Relaxed structures from a DFT study of Ruddlesden-Popper Ba2TiO4; (001) film at +2% biaxial strain

They can include metastable forms, forms that only their symmetry keeps from distorting, and reference structures, such as a clean host or a free molecule. Many lattices were held, and may come from another functional. Learned potentials proposed many of the starting structures, and made any amorphous part.

A crystal, started in the Ruddlesden–Popper n = 1 structure (Ba2TiO4), loosely relaxed in PBEsol while clamped as a (001) film:
{"group": "Pmn2_1", "cell": {"a": 12.998, "b": 4.066, "c": 4.066}, "sites": [["Ba", "4b", 0.1442, 0.745, 0.0078], ["O", "2a", 0, 0.2555, 0.9851], ["O", "2a", 0, 0.7685, 0.4994], ["O", "4b", 0.1497, 0.2663, 0.4867], ["Ti", "2a", 0, 0.2327, 0.5206]]}

A crystal, started in the Ruddlesden–Popper n = 1 structure (Ba2TiO4), loosely relaxed in PBEsol while clamped as a (001) film:
{"group": "Fmm2", "cell": {"a": 5.75, "b": 12.996, "c": 5.75}, "sites": [["Ba", "8c", 0, 0.1442, 0.4968], ["O", "8c", 0, 0.1497, 0.0178], ["O", "8d", 0.2429, 0, 0.7624], ["Ti", "4a", 0, 0, 0.9839]]}

A crystal, started in the Ruddlesden–Popper n = 1 structure (Ba2TiO4), relaxed in PBEsol while clamped as a (001) film:
{"group": "Cmcm", "cell": {"a": 5.75, "b": 5.75, "c": 13.0}, "sites": [["Ba", "8f", 0, 0.245, 0.1058], ["O", "8f", 0, 0.2338, 0.6003], ["O", "8g", 0.2435, 0.4881, 0.75], ["Ti", "4c", 0, 0.2673, 0.75]]}

A crystal, started in the Ruddlesden–Popper n = 1 structure (Ba2TiO4), relaxed in r2SCAN+rVV10 while clamped as a (001) film:
{"group": "Cmcm", "cell": {"a": 5.77, "b": 5.77, "c": 13.083}, "sites": [["Ba", "8f", 0, 0.246, 0.1053], ["O", "8f", 0, 0.2352, 0.601], ["O", "8g", 0.243, 0.4874, 0.75], ["Ti", "4c", 0, 0.2678, 0.75]]}

A crystal, started in the Ruddlesden–Popper n = 1 structure (Ba2TiO4), relaxed in LDA while clamped as a (001) film:
{"group": "Cmcm", "cell": {"a": 5.689, "b": 5.689, "c": 12.899}, "sites": [["Ba", "8f", 0, 0.2463, 0.1057], ["O", "8f", 0, 0.236, 0.6001], ["O", "8g", 0.245, 0.4903, 0.75], ["Ti", "4c", 0, 0.2641, 0.75]]}
